Relaxed structures: I41/amd NbBO4(110) on P-4m2 Si3Ge(210) [diamond structure (310)]

2 cells of NbBO4(110) on 1 of Si3Ge(210), with [001] along [001]; the film is strained by +0.2% and −1.6% in the plane and +0.9% along its normal. The learned potential PET-MAD placed the film on the substrate, for up to three pairs of terminations. DFT then relaxed up to 6 Å on each side of the interface, with the rest of the substrate held and the rest of the film rigid, and the same atoms of each slab alone.

The interface (16 B, 13 Ge, 6 H, 16 Nb, 64 O and 39 Si atoms), relaxed in r2SCAN+rVV10:
154
Lattice="5.496 0 0 0 8.6493 0 0 0 56" pbc="T T F"
H 2.479 3.709 7.247
H 4.026 5.462 7.68
H 0.542 6.645 8.134
H 1.049 2.549 8.218
H 4.925 0.759 8.329
Si 2.993 4.6 8.317
H 3.539 8.232 9.019
Ge 0.106 1.829 9.171
Si 1.391 6.06 9.213
Si 4.093 3.449 10.046
Si 2.689 7.753 10.141
Si 1.395 0.883 10.933
Ge 0 5.164 10.926
Si 2.749 2.6 11.785
Si 4.098 6.901 11.808
Ge 5.485 0.002 12.654
Si 1.411 4.33 12.659
Si 4.085 1.734 13.52
Si 2.752 6.053 13.533
Ge 0 3.46 14.388
Si 1.401 7.784 14.388
Si 2.748 0.865 15.253
Si 4.095 5.19 15.253
Si 1.401 2.595 16.118
Ge 0 6.919 16.118
Si 4.095 0 16.983
Si 2.748 4.325 16.983
Ge 0 1.73 17.848
Si 1.401 6.054 17.848
Si 4.095 3.46 18.712
Si 2.748 7.784 18.712
Si 1.401 0.865 19.577
Ge 0 5.19 19.577
Si 2.748 2.595 20.442
Si 4.095 6.919 20.442
Ge 0 0 21.307
Si 1.401 4.325 21.307
Si 4.095 1.73 22.172
Si 2.748 6.054 22.172
Ge 0 3.46 23.037
Si 1.401 7.784 23.037
Si 2.748 0.865 23.902
Si 4.095 5.19 23.902
Si 1.401 2.595 24.767
Ge 0 6.919 24.767
Si 4.103 8.647 25.619
Si 2.777 4.313 25.671
Ge 5.473 1.733 26.499
Si 1.389 6.044 26.474
Si 2.784 7.725 27.32
Si 4.129 3.478 27.475
Si 1.422 0.79 28.137
Ge 0.046 5.301 28.308
Si 2.523 2.651 29.084
Si 3.867 6.79 29.181
Ge 5.423 8.627 29.769
Si 1.818 4.782 29.935
Si 4.038 1.718 30.552
O 4.481 3.097 31.435
O 0.878 4.712 31.409
O 1.737 7.552 31.616
O 3.603 0.573 31.685
B 5.43 3.908 32.238
Nb 2.663 4.039 32.348
Nb 0.03 8.294 32.404
B 2.67 8.282 32.375
O 0.922 3.159 33.009
O 4.487 4.734 32.99
O 3.719 7.484 33.066
O 1.745 0.422 33.217
O 3.11 2.559 33.732
O 0.376 6.83 33.749
O 5.073 1.069 33.776
O 2.318 5.363 33.775
B 4.083 1.83 34.54
Nb 1.345 1.831 34.578
B 1.351 6.128 34.562
Nb 4.105 6.133 34.552
O 5.045 2.634 35.32
O 0.394 5.348 35.346
O 2.305 6.932 35.323
O 3.147 1.054 35.362
O 0.934 0.442 36.003
O 1.767 3.216 35.988
O 3.68 4.764 35.992
O 4.513 7.529 35.977
B 2.723 3.981 36.777
Nb 5.471 3.981 36.778
Nb 2.723 8.305 36.778
B 5.471 8.306 36.777
O 4.516 0.435 37.572
O 3.679 3.194 37.565
O 1.768 4.76 37.572
O 0.931 7.519 37.565
O 2.306 1.034 38.207
O 0.393 2.597 38.2
O 5.054 5.359 38.207
O 3.141 6.921 38.2
B 1.349 1.819 38.997
Nb 4.098 1.818 38.996
Nb 1.35 6.142 38.996
B 4.097 6.143 38.997
O 0.388 1.061 39.797
O 2.31 2.582 39.792
O 3.136 5.386 39.797
O 5.058 6.906 39.792
O 3.684 0.418 40.414
O 4.51 3.224 40.41
O 0.936 4.743 40.414
O 1.762 7.549 40.41
Nb 2.723 3.981 41.212
B 5.471 3.981 41.211
B 2.723 8.306 41.211
Nb 5.471 8.305 41.212
O 1.768 0.435 42.006
O 0.931 3.194 41.999
O 4.516 4.76 42.006
O 3.679 7.519 41.999
O 5.054 1.034 42.641
O 3.141 2.597 42.634
O 2.306 5.359 42.641
O 0.393 6.921 42.634
Nb 1.35 1.818 43.43
B 4.097 1.819 43.431
B 1.349 6.143 43.431
Nb 4.098 6.142 43.43
O 3.14 1.046 44.218
O 5.055 2.595 44.215
O 0.392 5.371 44.218
O 2.307 6.92 44.215
O 0.93 0.428 44.845
O 1.769 3.209 44.845
O 3.678 4.753 44.845
O 4.517 7.534 44.845
B 2.724 3.981 45.617
Nb 5.472 3.98 45.649
Nb 2.724 8.305 45.649
B 5.472 8.305 45.617
O 4.526 0.466 46.406
O 3.673 3.17 46.405
O 1.778 4.791 46.406
O 0.925 7.494 46.405
O 2.236 0.931 47.127
O 0.466 2.711 47.133
O 4.984 5.256 47.127
O 3.214 7.035 47.133
Nb 4.103 1.819 47.788
Nb 1.355 6.144 47.788
B 1.354 1.817 48.004
B 4.102 6.142 48.004
O 0.187 1.265 48.756
O 2.521 2.364 48.758
O 2.935 5.589 48.756
O 5.269 6.689 48.758

The strained slab of I41/amd NbBO4(110) alone (16 B, 16 Nb and 64 O atoms), relaxed in r2SCAN+rVV10:
96
Lattice="5.496 0 0 0 8.6493 0 0 0 30.72" pbc="T T F"
O 4.301 8.398 6.564
O 1.192 4.455 6.844
O 4.35 3.338 6.928
O 1.923 7.59 6.901
B 3.229 7.844 7.277
B 0.014 3.968 7.634
Nb 2.764 3.942 7.851
Nb 0.3 8.257 7.859
O 1.706 0.771 8.386
O 4.593 4.946 8.392
O 3.758 7.476 8.522
O 0.844 3.216 8.612
O 5.004 1.002 9.157
O 3.143 2.637 9.248
O 2.375 5.354 9.196
O 0.521 6.936 9.229
Nb 1.286 1.82 9.967
B 4.075 1.764 9.987
B 1.422 6.098 10.021
Nb 4.147 6.13 9.973
O 3.11 0.987 10.74
O 0.421 5.329 10.742
O 5.029 2.53 10.809
O 2.356 6.856 10.81
O 0.935 0.393 11.394
O 1.767 3.196 11.413
O 3.707 4.73 11.39
O 4.536 7.508 11.394
B 2.732 3.961 12.193
Nb 5.48 3.961 12.194
Nb 2.732 8.286 12.194
B 5.48 8.286 12.193
O 4.524 0.416 12.988
O 3.688 3.175 12.981
O 1.776 4.74 12.988
O 0.94 7.499 12.981
O 2.314 1.015 13.623
O 0.402 2.577 13.616
O 5.062 5.339 13.623
O 3.15 6.902 13.616
B 1.357 1.799 14.413
Nb 4.107 1.798 14.412
Nb 1.359 6.122 14.412
B 4.105 6.124 14.413
O 0.397 1.041 15.213
O 2.319 2.562 15.208
O 3.145 5.366 15.213
O 5.067 6.887 15.208
O 3.693 0.399 15.83
O 4.519 3.204 15.826
O 0.945 4.723 15.83
O 1.771 7.529 15.826
Nb 2.732 3.961 16.628
B 5.48 3.961 16.626
B 2.732 8.286 16.626
Nb 5.48 8.286 16.628
O 1.776 0.416 17.421
O 0.94 3.175 17.415
O 4.524 4.74 17.421
O 3.688 7.499 17.415
O 3.15 2.577 18.05
O 0.402 6.902 18.05
O 5.062 1.015 18.056
O 2.314 5.339 18.056
Nb 1.359 1.798 18.846
B 4.105 1.799 18.847
B 1.357 6.124 18.847
Nb 4.107 6.122 18.846
O 3.148 1.026 19.634
O 5.064 2.576 19.63
O 0.401 5.351 19.634
O 2.316 6.9 19.63
O 0.939 0.409 20.261
O 1.778 3.19 20.26
O 3.687 4.733 20.261
O 4.526 7.514 20.26
B 2.733 3.961 21.033
B 5.481 8.286 21.033
Nb 5.481 3.961 21.064
Nb 2.733 8.285 21.064
O 4.534 0.447 21.822
O 3.682 3.15 21.821
O 1.786 4.771 21.822
O 0.934 7.475 21.821
O 2.244 0.912 22.542
O 0.474 2.691 22.549
O 4.992 5.236 22.542
O 3.222 7.016 22.549
Nb 4.112 1.799 23.203
Nb 1.364 6.124 23.203
B 1.362 1.797 23.42
B 4.11 6.122 23.42
O 0.196 1.245 24.171
O 2.53 2.345 24.173
O 2.944 5.57 24.171
O 5.278 6.669 24.173
